Relaxed structures from a DFT study of SiH3(NMe2) adsorbed on Ir(111), with a quarter layer of O in fcc hollows (2×2)

They can include metastable forms and reference structures, such as a clean host or a free molecule. Learned potentials proposed many of the starting structures, and made any amorphous part.

A slab (C2H9Ir64NO4Si), relaxed in r2SCAN+rVV10 with the first 32 atoms held:
81
Lattice="10.8437 0 0 -5.4218 9.3909 0 0 0 29" pbc="T T F"
Ir 0 1.565 5
Ir 2.711 1.565 5
Ir 5.422 1.565 5
Ir 8.133 1.565 5
Ir -1.355 3.913 5
Ir 1.355 3.913 5
Ir 4.066 3.913 5
Ir 6.777 3.913 5
Ir -2.711 6.261 5
Ir 0 6.261 5
Ir 2.711 6.261 5
Ir 5.422 6.261 5
Ir -4.066 8.608 5
Ir -1.355 8.608 5
Ir 1.355 8.608 5
Ir 4.066 8.608 5
Ir 1.355 0.783 7.213
Ir 4.066 0.783 7.213
Ir 6.777 0.783 7.213
Ir 9.488 0.783 7.213
Ir 0 3.13 7.213
Ir 2.711 3.13 7.213
Ir 5.422 3.13 7.213
Ir 8.133 3.13 7.213
Ir -1.355 5.478 7.213
Ir 1.355 5.478 7.213
Ir 4.066 5.478 7.213
Ir 6.777 5.478 7.213
Ir -2.711 7.826 7.213
Ir 0 7.826 7.213
Ir 2.711 7.826 7.213
Ir 5.422 7.826 7.213
Ir -1.355 2.348 9.385
Ir 1.361 2.346 9.392
Ir 4.076 2.348 9.383
Ir 6.779 2.341 9.399
Ir -2.702 4.694 9.376
Ir 0.002 4.698 9.382
Ir 2.719 4.698 9.38
Ir 5.421 4.694 9.379
Ir -4.062 7.045 9.38
Ir -1.343 7.047 9.413
Ir 4.063 7.046 9.399
Ir 1.358 7.051 9.388
Ir -5.42 9.386 9.382
Ir -2.705 9.385 9.382
Ir 0.012 9.385 9.393
Ir 2.701 9.383 9.393
Ir 0.076 1.609 11.624
Ir 2.657 1.604 11.628
Ir 5.473 1.614 11.635
Ir 8.081 1.609 11.614
Ir 1.363 3.842 11.624
Ir -1.352 3.913 11.559
Ir 4.071 3.917 11.554
Ir 6.782 3.864 11.627
Ir -2.69 6.277 11.619
Ir -0.059 6.251 11.638
Ir 2.767 6.288 11.626
Ir 5.374 6.288 11.634
Ir 4.071 8.544 11.621
Ir -4.071 8.608 11.558
Ir -1.407 8.564 11.64
Ir 1.387 8.633 11.772
H 0.068 7.825 12.649
O 9.527 0.802 12.82
O 1.379 5.434 12.846
O 4.048 0.825 12.854
O 6.768 5.471 12.865
Si 1.542 8.954 14.169
H 7.537 0.898 14.476
H 4.441 7.156 14.577
H 0.175 8.829 14.739
H 4.278 8.899 14.874
H 2.428 5.71 15.101
N 2.489 7.819 15.052
C 3.927 7.916 15.185
H 0.878 6.515 15.383
C 1.95 6.577 15.569
H 4.214 7.753 16.23
H 2.123 6.519 16.65

A slab (C2H9Ir64NO4Si), relaxed in r2SCAN+rVV10 with the first 32 atoms held:
81
Lattice="10.8437 0 0 -5.4218 9.3909 0 0 0 29" pbc="T T F"
Ir 0 1.565 5
Ir 2.711 1.565 5
Ir 5.422 1.565 5
Ir 8.133 1.565 5
Ir -1.355 3.913 5
Ir 1.355 3.913 5
Ir 4.066 3.913 5
Ir 6.777 3.913 5
Ir -2.711 6.261 5
Ir 0 6.261 5
Ir 2.711 6.261 5
Ir 5.422 6.261 5
Ir -4.066 8.608 5
Ir -1.355 8.608 5
Ir 1.355 8.608 5
Ir 4.066 8.608 5
Ir 1.355 0.783 7.213
Ir 4.066 0.783 7.213
Ir 6.777 0.783 7.213
Ir 9.488 0.783 7.213
Ir 0 3.13 7.213
Ir 2.711 3.13 7.213
Ir 5.422 3.13 7.213
Ir 8.133 3.13 7.213
Ir -1.355 5.478 7.213
Ir 1.355 5.478 7.213
Ir 4.066 5.478 7.213
Ir 6.777 5.478 7.213
Ir -2.711 7.826 7.213
Ir 0 7.826 7.213
Ir 2.711 7.826 7.213
Ir 5.422 7.826 7.213
Ir 2.711 0.001 9.385
Ir 5.427 0.001 9.382
Ir -1.354 2.349 9.379
Ir 6.773 2.349 9.399
Ir 1.363 2.35 9.399
Ir 4.068 2.361 9.394
Ir 0.004 4.687 9.383
Ir 2.722 4.688 9.393
Ir 5.416 4.689 9.388
Ir 8.135 4.687 9.38
Ir -1.352 7.04 9.391
Ir 1.363 7.041 9.382
Ir 4.069 7.031 9.413
Ir 6.776 7.04 9.382
Ir -5.416 9.384 9.377
Ir 2.711 9.387 9.38
Ir 0.045 1.586 11.628
Ir 2.648 1.586 11.615
Ir 5.48 1.595 11.623
Ir 8.085 1.593 11.634
Ir 1.337 3.843 11.636
Ir -1.357 3.908 11.554
Ir 6.782 3.852 11.624
Ir -2.646 6.29 11.623
Ir -0.062 6.29 11.627
Ir 2.723 6.33 11.64
Ir 5.401 6.316 11.639
Ir -1.356 8.522 11.624
Ir -4.065 8.605 11.56
Ir 1.353 8.613 11.557
Ir 4.063 8.582 11.619
Ir 4.058 3.876 11.77
H 4.105 5.42 12.651
O 4.073 0.737 12.822
O 6.828 5.478 12.846
O 9.49 0.795 12.866
O 1.307 5.475 12.851
Si 3.823 3.593 14.164
H 3.052 2.363 14.474
H 6.975 2.292 14.595
H 3.137 4.791 14.713
H 5.459 1.4 14.832
N 5.287 3.477 15.062
C 6.045 2.251 15.181
H 6.965 4.752 15.178
H 5.399 5.543 15.413
C 5.966 4.633 15.611
H 6.32 2.082 16.229
H 6.075 4.52 16.697

A slab (C2H9Ir64NO4Si), relaxed in r2SCAN+rVV10 with the first 32 atoms held:
81
Lattice="10.8437 0 0 -5.4218 9.3909 0 0 0 29" pbc="T T F"
Ir 0 1.565 5
Ir 2.711 1.565 5
Ir 5.422 1.565 5
Ir 8.133 1.565 5
Ir -1.355 3.913 5
Ir 1.355 3.913 5
Ir 4.066 3.913 5
Ir 6.777 3.913 5
Ir -2.711 6.261 5
Ir 0 6.261 5
Ir 2.711 6.261 5
Ir 5.422 6.261 5
Ir -4.066 8.608 5
Ir -1.355 8.608 5
Ir 1.355 8.608 5
Ir 4.066 8.608 5
Ir 1.355 0.783 7.213
Ir 4.066 0.783 7.213
Ir 6.777 0.783 7.213
Ir 9.488 0.783 7.213
Ir 0 3.13 7.213
Ir 2.711 3.13 7.213
Ir 5.422 3.13 7.213
Ir 8.133 3.13 7.213
Ir -1.355 5.478 7.213
Ir 1.355 5.478 7.213
Ir 4.066 5.478 7.213
Ir 6.777 5.478 7.213
Ir -2.711 7.826 7.213
Ir 0 7.826 7.213
Ir 2.711 7.826 7.213
Ir 5.422 7.826 7.213
Ir 1.359 2.345 9.402
Ir 4.07 2.349 9.381
Ir 6.781 2.344 9.399
Ir -1.352 2.35 9.382
Ir -2.703 4.691 9.38
Ir -0.001 4.692 9.382
Ir 2.719 4.692 9.379
Ir 5.423 4.692 9.383
Ir -4.063 7.044 9.383
Ir -1.35 7.042 9.4
Ir 1.359 7.046 9.394
Ir 4.068 7.042 9.4
Ir -5.415 9.386 9.378
Ir -2.709 9.386 9.383
Ir 0.008 9.386 9.385
Ir 2.71 9.387 9.393
Ir 0.056 1.597 11.634
Ir 2.65 1.601 11.635
Ir 5.48 1.607 11.624
Ir 8.077 1.608 11.628
Ir -1.354 3.911 11.561
Ir 1.356 3.851 11.635
Ir 4.069 3.911 11.56
Ir 6.778 3.852 11.631
Ir -2.659 6.288 11.634
Ir -0.065 6.286 11.63
Ir 2.773 6.285 11.628
Ir 5.367 6.291 11.636
Ir -1.368 8.536 11.627
Ir 4.078 8.542 11.625
Ir -4.065 8.608 11.559
Ir 1.357 8.606 11.597
O 4.066 0.783 12.834
O 9.484 0.781 12.845
O 1.354 5.485 12.846
O 6.776 5.476 12.849
H 1.259 8.611 13.402
H 2.587 9.172 14.503
C 1.608 8.704 14.564
H 5.181 2.494 14.666
H -1.107 8.478 14.657
H 1.655 7.644 14.825
H 7.567 2.162 15.107
N 6.094 0.036 15.285
Si 6.19 1.775 15.482
C -0.574 8.733 15.581
H -0.37 7.812 16.134
H -1.222 9.368 16.185
H 5.914 2.054 16.915

A slab (C2H9Ir64NO4Si), relaxed in r2SCAN+rVV10 with the first 32 atoms held:
81
Lattice="10.8437 0 0 -5.4218 9.3909 0 0 0 29" pbc="T T F"
Ir 0 1.565 5
Ir 2.711 1.565 5
Ir 5.422 1.565 5
Ir 8.133 1.565 5
Ir -1.355 3.913 5
Ir 1.355 3.913 5
Ir 4.066 3.913 5
Ir 6.777 3.913 5
Ir -2.711 6.261 5
Ir 0 6.261 5
Ir 2.711 6.261 5
Ir 5.422 6.261 5
Ir -4.066 8.608 5
Ir -1.355 8.608 5
Ir 1.355 8.608 5
Ir 4.066 8.608 5
Ir 1.355 0.783 7.213
Ir 4.066 0.783 7.213
Ir 6.777 0.783 7.213
Ir 9.488 0.783 7.213
Ir 0 3.13 7.213
Ir 2.711 3.13 7.213
Ir 5.422 3.13 7.213
Ir 8.133 3.13 7.213
Ir -1.355 5.478 7.213
Ir 1.355 5.478 7.213
Ir 4.066 5.478 7.213
Ir 6.777 5.478 7.213
Ir -2.711 7.826 7.213
Ir 0 7.826 7.213
Ir 2.711 7.826 7.213
Ir 5.422 7.826 7.213
Ir 0.007 0 9.379
Ir 2.715 0.006 9.386
Ir 5.431 0.004 9.374
Ir 8.135 0.001 9.375
Ir -1.351 2.349 9.379
Ir 1.369 2.349 9.421
Ir 6.775 2.346 9.431
Ir 4.075 2.357 9.392
Ir 0.008 4.687 9.382
Ir 2.722 4.69 9.387
Ir 5.421 4.68 9.416
Ir 8.123 4.677 9.409
Ir -1.338 7.048 9.4
Ir 1.366 7.039 9.377
Ir 4.06 7.042 9.403
Ir 6.777 7.037 9.385
Ir -2.687 6.28 11.537
Ir 5.419 6.293 11.547
Ir 2.668 1.543 11.649
Ir 5.453 1.538 11.604
Ir 0.025 1.573 11.623
Ir 8.122 1.559 11.604
Ir -1.37 3.928 11.556
Ir 1.31 3.874 11.648
Ir -0.038 6.295 11.628
Ir 2.741 6.303 11.62
Ir -4.058 8.568 11.557
Ir -1.339 8.562 11.626
Ir 1.363 8.607 11.557
Ir 4.07 8.569 11.625
Ir 4.117 3.935 11.708
Ir 6.818 3.92 11.688
H 2.798 3.226 12.66
O 4.074 0.738 12.904
O 9.505 0.771 12.896
O 1.338 5.511 12.881
N 6.695 3.977 13.881
Si 4.859 4.13 13.895
H 7.084 6.057 14.078
H 6.612 1.875 14.185
H 4.175 6.248 14.206
H -2.354 4.991 14.331
H 8.227 2.595 14.354
C 7.417 5.11 14.502
C 7.163 2.741 14.55
O 4.525 5.511 14.718
H 4.466 3.02 14.799
H 7.001 2.837 15.629
H 7.216 5.122 15.578

A slab (C2H9Ir64NO4Si), relaxed in rev-vdW-DF2 with the first 32 atoms held:
81
Lattice="10.9141 0 0 -5.4571 9.4519 0 0 0 29.1885" pbc="T T F"
Ir 0 1.575 5.033
Ir 2.729 1.575 5.033
Ir 5.457 1.575 5.033
Ir 8.186 1.575 5.033
Ir -1.364 3.938 5.033
Ir 1.364 3.938 5.033
Ir 4.092 3.938 5.033
Ir 6.821 3.938 5.033
Ir -2.729 6.302 5.033
Ir 0 6.302 5.033
Ir 2.729 6.302 5.033
Ir 5.457 6.302 5.033
Ir -4.092 8.664 5.033
Ir -1.364 8.664 5.033
Ir 1.364 8.664 5.033
Ir 4.092 8.664 5.033
Ir 1.364 0.788 7.26
Ir 4.092 0.788 7.26
Ir 6.821 0.788 7.26
Ir 9.55 0.788 7.26
Ir 0 3.15 7.26
Ir 2.729 3.15 7.26
Ir 5.457 3.15 7.26
Ir 8.186 3.15 7.26
Ir -1.364 5.514 7.26
Ir 1.364 5.514 7.26
Ir 4.092 5.514 7.26
Ir 6.821 5.514 7.26
Ir -2.729 7.877 7.26
Ir 0 7.877 7.26
Ir 2.729 7.877 7.26
Ir 5.457 7.877 7.26
Ir 4.096 2.364 9.442
Ir 2.732 4.721 9.438
Ir 5.46 4.721 9.442
Ir -4.087 7.09 9.44
Ir 1.367 7.091 9.44
Ir -2.727 9.45 9.442
Ir 0.007 9.448 9.439
Ir 2.728 9.449 9.441
Ir -5.45 9.451 9.436
Ir -1.363 2.375 9.471
Ir 1.364 2.365 9.464
Ir 6.829 2.363 9.465
Ir -2.716 4.718 9.464
Ir -0.014 4.715 9.474
Ir -1.359 7.083 9.462
Ir 4.096 7.086 9.457
Ir 4.095 3.938 11.63
Ir -4.09 8.663 11.627
Ir 1.366 8.663 11.634
Ir 0.06 1.595 11.68
Ir 2.687 1.601 11.705
Ir 5.498 1.597 11.699
Ir 8.13 1.597 11.69
Ir 1.373 3.883 11.685
Ir 6.81 3.874 11.695
Ir -2.675 6.346 11.682
Ir -0.045 6.335 11.681
Ir 2.785 6.333 11.698
Ir 5.393 6.339 11.698
Ir -1.361 8.617 11.701
Ir 4.094 8.595 11.696
Ir -1.368 3.934 11.845
O 4.095 0.787 12.948
O 9.569 0.756 12.919
O 1.384 5.526 12.933
O 6.806 5.545 12.912
N -1.393 3.921 14.154
H -0.172 2.176 14.394
H 0.721 3.73 14.392
H -0.488 5.84 14.387
H -2.279 5.856 14.402
H 8.054 1.645 14.565
H 6.813 3.791 14.556
C -0.194 3.222 14.721
C -1.387 5.307 14.722
Si 8.065 3.085 14.902
H -0.241 3.258 15.825
H -1.37 5.248 15.826
H 8.331 3.245 16.368

A slab (C2H9Ir64NO4Si), relaxed in vdW-DF2 with the first 32 atoms held:
81
Lattice="11.2731 0 0 -5.6365 9.7628 0 0 0 30.1484" pbc="T T F"
Ir 0 1.627 5.198
Ir 2.818 1.627 5.198
Ir 5.637 1.627 5.198
Ir 8.455 1.627 5.198
Ir -1.409 4.068 5.198
Ir 1.409 4.068 5.198
Ir 4.227 4.068 5.198
Ir 7.045 4.068 5.198
Ir -2.818 6.509 5.198
Ir 0 6.509 5.198
Ir 2.818 6.509 5.198
Ir 5.637 6.509 5.198
Ir -4.227 8.949 5.198
Ir -1.409 8.949 5.198
Ir 1.409 8.949 5.198
Ir 4.227 8.949 5.198
Ir 1.409 0.814 7.499
Ir 4.227 0.814 7.499
Ir 7.045 0.814 7.499
Ir 9.864 0.814 7.499
Ir 0 3.254 7.499
Ir 2.818 3.254 7.499
Ir 5.637 3.254 7.499
Ir 8.455 3.254 7.499
Ir -1.409 5.695 7.499
Ir 1.409 5.695 7.499
Ir 4.227 5.695 7.499
Ir 7.045 5.695 7.499
Ir -2.818 8.136 7.499
Ir 0 8.136 7.499
Ir 2.818 8.136 7.499
Ir 5.637 8.136 7.499
Ir 4.229 2.441 9.742
Ir 2.825 4.876 9.737
Ir 5.638 4.878 9.743
Ir -4.224 7.323 9.742
Ir 1.41 7.324 9.74
Ir -5.628 9.76 9.737
Ir -2.818 9.761 9.742
Ir 0.008 9.758 9.737
Ir 2.817 9.761 9.741
Ir -1.409 2.45 9.773
Ir 1.406 2.443 9.762
Ir 7.049 2.442 9.761
Ir -2.805 4.873 9.764
Ir -0.011 4.874 9.776
Ir -1.408 7.318 9.76
Ir 4.228 7.321 9.766
Ir 4.232 4.067 12.001
Ir -4.224 8.947 11.999
Ir 1.413 8.947 12.005
Ir 0.105 1.672 12.086
Ir 2.733 1.68 12.111
Ir 5.716 1.671 12.106
Ir 8.348 1.673 12.088
Ir 1.422 3.963 12.087
Ir 7.032 3.954 12.092
Ir -2.723 6.578 12.086
Ir -0.09 6.574 12.084
Ir 2.911 6.562 12.109
Ir 5.529 6.57 12.107
Ir 4.227 8.836 12.107
Ir -1.405 8.857 12.108
Ir -1.412 4.062 12.177
O 9.873 0.804 13.232
O 1.413 5.7 13.249
O 7.042 5.71 13.226
O 4.226 0.814 13.272
N -1.42 4.061 14.831
H 0.708 3.877 14.933
H -0.513 5.994 14.935
H -0.168 2.333 15
H -2.289 6.01 14.999
H 8.406 1.809 15.167
H 7.179 3.933 15.166
C -0.173 3.371 15.325
C -1.393 5.486 15.326
Si 8.405 3.225 15.56
H -0.133 3.406 16.422
H -1.345 5.502 16.423
H 8.592 3.334 17.03

A slab (C2H9Ir64NO4Si), relaxed in rev-vdW-DF2 with the first 32 atoms held:
81
Lattice="10.9141 0 0 -5.4571 9.4519 0 0 0 29.1885" pbc="T T F"
Ir 0 1.575 5.033
Ir 2.729 1.575 5.033
Ir 5.457 1.575 5.033
Ir 8.186 1.575 5.033
Ir -1.364 3.938 5.033
Ir 1.364 3.938 5.033
Ir 4.092 3.938 5.033
Ir 6.821 3.938 5.033
Ir -2.729 6.302 5.033
Ir 0 6.302 5.033
Ir 2.729 6.302 5.033
Ir 5.457 6.302 5.033
Ir -4.092 8.664 5.033
Ir -1.364 8.664 5.033
Ir 1.364 8.664 5.033
Ir 4.092 8.664 5.033
Ir 1.364 0.788 7.26
Ir 4.092 0.788 7.26
Ir 6.821 0.788 7.26
Ir 9.55 0.788 7.26
Ir 0 3.15 7.26
Ir 2.729 3.15 7.26
Ir 5.457 3.15 7.26
Ir 8.186 3.15 7.26
Ir -1.364 5.514 7.26
Ir 1.364 5.514 7.26
Ir 4.092 5.514 7.26
Ir 6.821 5.514 7.26
Ir -2.729 7.877 7.26
Ir 0 7.877 7.26
Ir 2.729 7.877 7.26
Ir 5.457 7.877 7.26
Ir 0.006 0 9.44
Ir 2.732 0.006 9.447
Ir 5.465 0.005 9.436
Ir 8.187 0.002 9.438
Ir -1.361 2.365 9.441
Ir 0.007 4.719 9.443
Ir 2.739 4.721 9.45
Ir 1.373 7.085 9.439
Ir 6.821 7.083 9.444
Ir 1.377 2.365 9.487
Ir 4.101 2.373 9.454
Ir 6.819 2.363 9.497
Ir 5.456 4.711 9.476
Ir 8.173 4.708 9.47
Ir -1.346 7.094 9.463
Ir 4.085 7.089 9.468
Ir -1.38 3.955 11.631
Ir -2.708 6.321 11.612
Ir 5.455 6.333 11.624
Ir -4.086 8.623 11.631
Ir 1.37 8.664 11.631
Ir 2.686 1.549 11.72
Ir 5.487 1.549 11.677
Ir 0.023 1.583 11.696
Ir 8.177 1.569 11.675
Ir 1.316 3.904 11.72
Ir -0.036 6.334 11.701
Ir 2.756 6.344 11.694
Ir -1.35 8.618 11.699
Ir 4.095 8.626 11.698
Ir 6.861 3.947 11.766
Ir 4.145 3.961 11.775
H 2.81 3.248 12.733
O 4.101 0.743 12.991
O 9.568 0.776 12.984
O 1.346 5.547 12.971
N 6.725 4.005 13.976
Si 4.873 4.138 13.985
H 7.087 6.101 14.172
H 6.659 1.891 14.277
H 4.176 6.264 14.301
H -2.401 5.047 14.44
H 8.276 2.632 14.464
C 7.43 5.152 14.603
C 7.201 2.769 14.65
O 4.503 5.512 14.828
H 4.488 3.009 14.882
H 7.028 2.863 15.736
H 7.219 5.162 15.686

A slab (C2H9Ir64NO4Si), relaxed in vdW-DF2 with the first 32 atoms held:
81
Lattice="11.2731 0 0 -5.6365 9.7628 0 0 0 30.1484" pbc="T T F"
Ir 0 1.627 5.198
Ir 2.818 1.627 5.198
Ir 5.637 1.627 5.198
Ir 8.455 1.627 5.198
Ir -1.409 4.068 5.198
Ir 1.409 4.068 5.198
Ir 4.227 4.068 5.198
Ir 7.045 4.068 5.198
Ir -2.818 6.509 5.198
Ir 0 6.509 5.198
Ir 2.818 6.509 5.198
Ir 5.637 6.509 5.198
Ir -4.227 8.949 5.198
Ir -1.409 8.949 5.198
Ir 1.409 8.949 5.198
Ir 4.227 8.949 5.198
Ir 1.409 0.814 7.499
Ir 4.227 0.814 7.499
Ir 7.045 0.814 7.499
Ir 9.864 0.814 7.499
Ir 0 3.254 7.499
Ir 2.818 3.254 7.499
Ir 5.637 3.254 7.499
Ir 8.455 3.254 7.499
Ir -1.409 5.695 7.499
Ir 1.409 5.695 7.499
Ir 4.227 5.695 7.499
Ir 7.045 5.695 7.499
Ir -2.818 8.136 7.499
Ir 0 8.136 7.499
Ir 2.818 8.136 7.499
Ir 5.637 8.136 7.499
Ir 2.82 0.008 9.744
Ir 5.647 0.007 9.737
Ir 8.454 0.005 9.739
Ir -1.407 2.441 9.742
Ir 1.418 7.314 9.745
Ir 7.041 7.308 9.74
Ir -5.631 9.761 9.737
Ir 1.421 2.444 9.786
Ir 7.035 2.444 9.803
Ir 4.234 2.454 9.758
Ir 0.013 4.872 9.752
Ir 2.827 4.873 9.753
Ir 5.625 4.859 9.786
Ir 8.441 4.852 9.78
Ir -1.39 7.331 9.762
Ir 4.213 7.321 9.764
Ir -1.413 4.08 12
Ir -2.798 6.524 11.983
Ir 5.625 6.545 11.992
Ir -4.221 8.888 12.005
Ir 1.417 8.943 12.001
Ir 0.065 1.639 12.108
Ir 2.734 1.598 12.097
Ir 5.7 1.615 12.073
Ir 8.394 1.641 12.078
Ir -0.108 6.577 12.105
Ir 2.902 6.582 12.095
Ir -1.404 8.856 12.109
Ir 4.237 8.866 12.105
Ir 1.375 3.947 12.158
Ir 7.092 4.073 12.172
Ir 4.3 4.095 12.269
O 4.211 0.776 13.322
O 9.872 0.808 13.315
H 2.954 3.722 13.265
O 1.376 5.73 13.256
Si 5.032 4.138 14.519
N 6.902 4.142 14.501
H 7.114 6.267 14.703
H 7.028 2.022 14.815
H 8.565 2.891 14.997
H -2.664 5.338 14.952
H 4.162 6.199 14.999
C 7.532 5.359 15.127
C 7.491 2.933 15.184
H 4.723 2.943 15.334
O 4.557 5.437 15.45
H 7.338 5.353 16.204
H 7.316 3.01 16.262
